Relaxed structures: P4/mmm K2PtCl4(001) on R-3c Al2O3(01-12)

1 cell of K2PtCl4(001) on 2 of Al2O3(01-12), with [010] along [20-2-1]; the film is strained by +3.7% and −3.7% in the plane and +0.5% along its normal. The learned potential PET-MAD placed the film on the substrate, for up to three pairs of terminations. DFT then relaxed up to 6 Å on each side of the interface, with the rest of the substrate held and the rest of the film rigid, and the same atoms of each slab alone.

The interface (40 Al, 20 Cl, 10 K, 60 O and 5 Pt atoms), relaxed in r2SCAN+rVV10:
135
Lattice="4.7491 5.1145 0 -4.7491 5.1145 0 0 0 50.4" pbc="T T F"
O -0.766 3.574 6.56
O -1.608 6.132 6.558
O 3.141 6.132 6.558
O -0.766 8.689 6.56
Al -2.239 2.68 6.967
Al -0.135 5.237 6.967
Al 4.614 5.237 6.967
Al -2.239 7.795 6.967
O 0.93 1.597 7.473
O -3.304 4.154 7.473
O 1.445 4.154 7.473
O 0.93 6.712 7.473
Al 0.019 3.032 8.249
Al -2.392 5.589 8.248
Al 2.357 5.589 8.248
Al 0.019 8.146 8.249
O -1.639 2.291 8.698
O -0.735 4.849 8.698
O 4.014 4.849 8.698
O -1.639 7.406 8.698
O 0.736 3.118 9.975
O -3.111 5.676 9.974
O 1.638 5.676 9.974
O 0.736 8.232 9.975
Al -0.001 4.905 10.361
Al -2.373 7.463 10.36
Al 2.376 7.462 10.36
Al -0.001 10.02 10.361
O -0.92 1.233 11.068
O -1.454 3.791 11.068
O 3.295 3.791 11.068
O -0.92 6.348 11.068
Al 0 2.676 11.776
Al -2.375 5.233 11.776
Al 2.375 5.233 11.776
Al 0 7.79 11.776
O 1.647 1.909 12.131
O -4.022 4.466 12.131
O 0.727 4.466 12.131
O 1.647 7.023 12.131
O -0.727 2.763 13.477
O -1.647 5.32 13.477
O 3.102 5.32 13.477
O -0.727 7.878 13.477
Al 0 4.553 13.832
Al -2.374 7.11 13.832
Al 2.374 7.11 13.832
Al 0 9.668 13.832
O 1.454 3.438 14.54
O -3.829 5.995 14.54
O 0.92 5.995 14.54
O 1.454 8.553 14.54
Al 0 2.323 15.248
Al -2.374 4.881 15.248
Al 2.374 4.881 15.248
Al 0 7.438 15.248
O -0.727 4.114 15.603
O -1.647 6.671 15.603
O 3.102 6.671 15.603
O -0.727 9.228 15.603
O 0.727 2.411 16.949
O -3.102 4.968 16.949
O 1.647 4.968 16.949
O 0.727 7.525 16.949
Al 0 4.201 17.304
Al -2.374 6.758 17.304
Al 2.374 6.758 17.304
Al 0 9.315 17.304
O -1.454 3.083 17.997
O -0.92 5.642 17.991
O 3.828 5.642 18.004
O -1.454 8.2 17.993
Al -0.004 1.971 18.72
Al -2.374 4.523 18.705
Al 2.372 4.521 18.717
Al 0.003 7.081 18.703
O 0.734 3.754 19.106
O -3.109 6.317 19.095
O 1.643 6.314 19.105
O 0.732 8.872 19.101
O -0.708 2.025 20.4
O -1.629 4.575 20.357
O 3.082 4.569 20.392
O -0.749 7.139 20.353
Al 0.018 3.82 20.837
Al -2.413 6.423 20.81
Al 2.392 6.373 20.821
Al -0.011 8.965 20.816
O 1.432 2.727 21.631
O -3.821 5.273 21.567
O 0.917 5.272 21.622
O 1.455 7.818 21.598
Al -2.259 4.23 22.05
Al -0.155 6.74 22.054
Al -0.086 1.637 22.207
Al 2.491 4.182 22.222
O -0.82 3.309 22.544
O -1.631 5.879 22.479
O 3.149 5.865 22.478
O -0.735 8.412 22.489
K 2.196 7.179 24.381
Cl 0.277 1.325 24.833
Cl 2.29 4.228 24.92
Pt -0.179 9.369 25.493
Cl -0.425 7.12 25.965
Cl -2.756 4.246 26.297
K -2.974 7.012 27.63
K 1.815 6.732 27.978
Cl -0.537 1.421 29.888
Cl -3.004 4.183 29.888
Cl 1.866 4.253 29.893
Cl -0.596 7.019 29.887
Pt -0.569 9.334 29.887
K -2.941 6.774 31.923
K 1.808 6.779 31.923
Cl -0.537 1.421 33.955
Cl -3.004 4.183 33.956
Cl 1.866 4.253 33.96
Cl -0.596 7.019 33.955
Pt -0.569 9.334 33.954
K -2.941 6.774 35.99
K 1.808 6.779 35.99
Cl -0.537 1.421 38.023
Cl -3.004 4.183 38.023
Cl 1.866 4.253 38.028
Cl -0.596 7.019 38.022
Pt -0.569 9.334 38.022
K -2.944 6.778 40.021
K 1.807 6.778 40.102
Cl -0.629 1.415 42.121
Cl 1.859 4.16 42.076
Cl -3.002 4.273 42.072
Cl -0.513 7.021 42.101
Pt -0.571 9.333 42.062
K -2.938 6.778 43.828

The strained slab of P4/mmm K2PtCl4(001) alone (20 Cl, 10 K and 5 Pt atoms), relaxed in r2SCAN+rVV10:
35
Lattice="4.7491 5.1145 0 -4.7491 5.1145 0 0 0 33.6" pbc="T T F"
K 1.781 6.801 6.968
Cl -0.53 1.437 8.643
Cl -3.027 4.191 8.685
Cl 1.845 4.293 8.679
Cl -0.651 7.046 8.65
Pt -0.591 9.356 8.678
K -2.967 6.801 10.65
K 1.784 6.798 10.742
Cl -0.561 1.443 12.731
Cl -3.028 4.206 12.731
Cl 1.842 4.276 12.736
Cl -0.62 7.042 12.73
Pt -0.593 9.357 12.73
K -2.965 6.797 14.766
K 1.784 6.801 14.766
Cl -0.561 1.443 16.799
Cl -3.028 4.206 16.799
Cl 1.842 4.276 16.803
Cl -0.62 7.042 16.798
Pt -0.593 9.357 16.797
K -2.965 6.797 18.833
K 1.784 6.801 18.833
Cl -0.561 1.443 20.866
Cl -3.028 4.206 20.866
Cl 1.842 4.276 20.871
Cl -0.62 7.042 20.865
Pt -0.593 9.357 20.865
K -2.968 6.801 22.864
K 1.783 6.801 22.945
Cl 1.835 4.183 24.919
Cl -3.026 4.296 24.915
Cl -0.537 7.044 24.944
Pt -0.595 9.356 24.905
Cl -0.654 1.438 24.965
K -2.962 6.801 26.672
